Relaxed surfaces of LiScO2 (I41/amd)

Miller indices refer to the conventional cell with roughly a = 4.2 Å, c = 9.3 Å. A slab's termination, or an adsorbate's site, needn't be the most stable one. Unless it was free, the lattice is the bulk crystal's, which may come from another functional.

A (001) slab (6 Li, 12 O and 6 Sc atoms), relaxed in r2SCAN:
24
Lattice="4.1803 0 0 0 4.1803 0 0 0 26.8905" pbc="T T F"
O 0 3.135 7.516
Li 0 1.045 7.697
Sc 2.09 3.135 7.665
O 2.09 1.045 7.822
Li 0 3.135 9.729
O 2.09 3.135 9.699
Sc 2.09 1.045 9.951
O 0 1.045 10.133
O 2.09 1.045 12.065
Sc 0 1.045 12.269
Li 2.09 3.135 12.32
O 0 3.135 12.506
O 0 1.045 14.384
Li 2.09 1.045 14.57
Sc 0 3.135 14.622
O 2.09 3.135 14.825
O 0 3.135 16.757
Sc 2.09 3.135 16.94
Li 0 1.045 17.162
O 2.09 1.045 17.192
O 2.09 3.135 19.068
Sc 2.09 1.045 19.225
Li 0 3.135 19.193
O 0 1.045 19.375

A (101) slab (6 Li, 12 O and 6 Sc atoms), relaxed in r2SCAN:
24
Lattice="4.1803 0 0 -2.0901 5.0881 0 0 0 25.381" pbc="T T F"
O 3.135 1.39 7.61
Li 1.045 1.421 7.654
Sc -1.045 3.131 8.516
O 1.045 3.321 8.519
O 1.045 0.054 9.205
Sc 3.135 0.213 9.258
O 3.135 2.177 10.266
Li 1.045 2.416 10.392
Li -1.045 4.489 11.265
O 1.045 4.614 11.325
Sc 3.135 1.441 12.219
O 1.045 1.628 12.29
O -1.045 3.397 13.091
Sc 1.045 3.583 13.162
O 3.135 0.411 14.056
Li 1.045 0.536 14.116
Li -1.045 2.609 14.989
O 1.045 2.848 15.115
Sc 1.045 4.812 16.123
O -1.045 4.97 16.176
O 3.135 1.703 16.862
Sc 1.045 1.894 16.865
Li -1.045 3.604 17.727
O 1.045 3.634 17.771

A (100) slab (10 Li, 20 O and 10 Sc atoms), relaxed in r2SCAN:
40
Lattice="4.1803 0 0 0 9.2781 0 0 0 23.2605" pbc="T T F"
O 3.135 3.698 7.398
O 1.045 5.58 7.398
Li 3.135 1.068 7.485
O 1.045 1.394 7.495
Sc 1.045 3.429 7.509
Sc 3.135 5.849 7.509
O 3.135 7.885 7.495
Li 1.045 8.21 7.485
Sc 1.045 1.151 9.531
O 1.045 3.349 9.522
Li 3.135 3.558 9.527
Li 1.045 5.72 9.527
O 3.135 5.929 9.522
Sc 3.135 8.127 9.531
O 3.135 0.954 9.564
O 1.045 8.324 9.564
Li 3.135 1.239 11.63
O 1.045 1.419 11.63
Sc 1.045 3.482 11.63
O 3.135 3.668 11.63
O 1.045 5.61 11.63
Sc 3.135 5.796 11.63
O 3.135 7.859 11.63
Li 1.045 8.039 11.63
O 3.135 0.954 13.696
Sc 1.045 1.151 13.73
O 1.045 3.349 13.739
Li 3.135 3.558 13.734
Li 1.045 5.72 13.734
O 3.135 5.929 13.739
Sc 3.135 8.127 13.73
O 1.045 8.324 13.696
Li 3.135 1.068 15.775
O 1.045 1.394 15.766
Sc 1.045 3.429 15.751
Sc 3.135 5.849 15.751
O 3.135 7.885 15.766
Li 1.045 8.21 15.775
O 3.135 3.698 15.863
O 1.045 5.58 15.863
